Relaxed surfaces of SiV3Ru4 (Im-3m)

Miller indices refer to the conventional cell with roughly a = 5.9 Å. A slab's termination, or an adsorbate's site, needn't be the most stable one. Unless it was free, the lattice is the bulk crystal's, which may come from another functional.

A (110) slab (12 Ru, 3 Si and 9 V atoms, net moment 5.9 μB), relaxed in r2SCAN with the first 12 atoms held:
24
Lattice="5.15 0 0 -1.7167 4.8555 0 0 0 25.0724" pbc="T T F"
V 1.717 2.428 5.853
Si 0 0 6.08
Ru 2.575 0 6.173
Ru -0.858 2.428 6.173
V 3.427 1.219 8.056
V 0.007 3.637 8.056
Ru 0.869 1.228 8.202
Ru 2.565 3.627 8.202
V 0 0 10.235
Ru 2.575 0 10.235
Ru -0.858 2.428 10.235
Si 1.717 2.428 10.235
Ru 0.868 1.228 12.327
V 3.434 1.213 12.333
V -0.001 3.642 12.333
Ru 2.565 3.628 12.327
Si 0 0 14.407
Ru 2.575 0 14.4
Ru -0.858 2.428 14.4
V 1.717 2.428 14.541
Ru 0.849 1.2 16.382
Ru 2.585 3.655 16.382
V 3.438 1.211 16.61
V -0.004 3.645 16.61

A (110) slab (12 Ru, 3 Si and 9 V atoms, net moment 5.7 μB), relaxed in r2SCAN with the first 12 atoms held:
24
Lattice="5.15 0 0 -1.7167 4.8555 0 0 0 25.0724" pbc="T T F"
V 3.439 1.21 5.957
V -0.005 3.645 5.957
Ru 0.849 1.201 6.183
Ru 2.584 3.655 6.183
V 1.717 2.428 8.027
Si 0 0 8.153
Ru 2.575 0 8.165
Ru -0.858 2.428 8.165
Ru 0.858 1.214 10.235
V 3.433 1.214 10.235
V 0 3.642 10.235
Ru 2.575 3.642 10.235
V 0 0 12.345
Ru 2.575 0 12.332
Ru -0.858 2.428 12.332
Si 1.717 2.428 12.305
Ru 0.875 1.238 14.342
Ru 2.558 3.618 14.342
V 3.437 1.211 14.522
V -0.004 3.644 14.522
Ru 2.575 0 16.409
Ru -0.858 2.428 16.409
Si 0 0 16.489
V 1.717 2.428 16.68

A (110) slab with H added as an adsorbate (1 H, 36 Ru, 9 Si and 27 V atoms, net moment 15.9 μB), relaxed in r2SCAN with the first 36 atoms held:
73
Lattice="-6.8667 4.8555 0 -1.7167 -9.711 0 0 0 25.0724" pbc="T T F"
V -6.867 -2.428 5.853
V -1.717 -2.428 5.853
V -3.433 2.428 5.853
Si -3.433 -4.855 6.08
Si -5.15 0 6.08
Si 0 0 6.08
Ru -2.575 -7.283 6.173
Ru -6.008 -4.855 6.173
Ru -0.858 -4.855 6.173
Ru -4.292 -2.428 6.173
Ru -2.575 0 6.173
Ru -6.008 2.428 6.173
V -1.71 -6.074 8.056
V -5.157 -3.637 8.056
V -3.427 -1.219 8.056
V -6.873 1.219 8.056
V -1.723 1.219 8.056
V -5.143 3.637 8.056
Ru -4.302 -6.084 8.202
Ru -7.715 -3.627 8.202
Ru -2.565 -3.627 8.202
Ru -6.019 -1.228 8.202
Ru -0.869 -1.228 8.202
Ru -4.281 1.228 8.202
Ru -2.575 -7.283 10.235
Ru -6.008 -4.855 10.235
V -3.433 -4.855 10.235
Ru -0.858 -4.855 10.235
Si -6.867 -2.428 10.235
Ru -4.292 -2.428 10.235
Si -1.717 -2.428 10.235
V -5.15 0 10.235
Ru -2.575 0 10.235
V 0 0 10.235
Ru -6.008 2.428 10.235
Si -3.433 2.428 10.235
Ru -4.305 -6.079 12.321
V -1.719 -6.065 12.338
Ru -7.721 -3.625 12.326
V -5.15 -3.635 12.336
Ru -2.564 -3.629 12.326
Ru -6.022 -1.224 12.325
V -3.434 -1.212 12.333
Ru -0.867 -1.224 12.323
V -6.868 1.213 12.329
Ru -4.284 1.228 12.327
V -1.721 1.214 12.336
V -5.154 3.64 12.34
Si -1.717 -9.709 14.404
Ru -2.578 -7.282 14.397
Si -3.435 -4.853 14.395
Ru -6.007 -4.849 14.393
Ru -4.306 -2.415 14.396
Ru -7.715 -0.003 14.404
Si -5.149 -0.001 14.408
Ru -2.58 -0.001 14.401
Ru -6.011 2.421 14.399
V -5.152 -7.275 14.541
V -6.883 -2.427 14.54
V -1.712 -2.422 14.532
Ru -4.285 -6.032 16.369
Ru -7.728 -3.658 16.371
Ru -2.623 -3.635 16.353
Ru -5.921 -1.223 16.396
Ru -0.854 -1.178 16.372
Ru -4.28 1.203 16.368
V -3.422 -8.47 16.616
V -1.715 -6.016 16.635
V -5.164 -3.634 16.614
V -3.412 -1.207 16.627
V -5.187 3.615 16.592
V -6.895 1.216 16.69
H -6.974 -0.549 17.647

A (110) slab with CO added as an adsorbate (1 C, 1 O, 36 Ru, 9 Si and 27 V atoms, net moment 13.4 μB), relaxed in r2SCAN with the first 36 atoms held:
74
Lattice="-6.8667 4.8555 0 -1.7167 -9.711 0 0 0 25.0724" pbc="T T F"
V -6.867 -2.428 5.853
V -1.717 -2.428 5.853
V -3.433 2.428 5.853
Si -3.433 -4.855 6.08
Si -5.15 0 6.08
Si 0 0 6.08
Ru -2.575 -7.283 6.173
Ru -6.008 -4.855 6.173
Ru -0.858 -4.855 6.173
Ru -4.292 -2.428 6.173
Ru -2.575 0 6.173
Ru -6.008 2.428 6.173
V -1.71 -6.074 8.056
V -5.157 -3.637 8.056
V -3.427 -1.219 8.056
V -6.873 1.219 8.056
V -1.723 1.219 8.056
V -5.143 3.637 8.056
Ru -4.302 -6.084 8.202
Ru -7.715 -3.627 8.202
Ru -2.565 -3.627 8.202
Ru -6.019 -1.228 8.202
Ru -0.869 -1.228 8.202
Ru -4.281 1.228 8.202
Ru -2.575 -7.283 10.235
Ru -6.008 -4.855 10.235
V -3.433 -4.855 10.235
Ru -0.858 -4.855 10.235
Si -6.867 -2.428 10.235
Ru -4.292 -2.428 10.235
Si -1.717 -2.428 10.235
V -5.15 0 10.235
Ru -2.575 0 10.235
V 0 0 10.235
Ru -6.008 2.428 10.235
Si -3.433 2.428 10.235
V -3.427 -8.49 12.342
V -6.86 -6.066 12.336
Ru -4.299 -6.084 12.33
V -1.715 -6.065 12.328
Ru -7.716 -3.629 12.33
V -5.153 -3.643 12.34
Ru -2.566 -3.627 12.323
Ru -6.014 -1.224 12.32
V -3.429 -1.217 12.344
Ru -0.863 -1.228 12.319
V -6.871 1.212 12.344
Ru -4.285 1.224 12.314
Ru -2.574 -7.28 14.415
Ru -6.004 -4.859 14.418
Si -3.431 -4.868 14.396
Ru -4.297 -2.436 14.407
Ru -7.724 -0.008 14.388
Si -5.153 -0.005 14.4
Ru -2.582 -0.003 14.372
Si -0.009 -0.003 14.398
Ru -6.009 2.429 14.391
V -6.884 -2.42 14.541
V -1.717 -2.43 14.548
V -3.44 2.415 14.535
Ru -4.309 -6.067 16.356
Ru -7.711 -3.729 16.358
Ru -2.6 -3.708 16.354
Ru -6.015 -1.209 16.361
Ru -0.842 -1.207 16.367
Ru -4.294 1.174 16.362
V -5.152 -3.629 16.62
V -3.398 -1.207 16.613
V -6.869 1.209 16.584
V -5.13 3.621 16.62
V -3.383 -8.465 16.65
V -1.633 -6.004 16.828
C -2.585 -7.415 17.977
O -1.985 -6.536 18.659
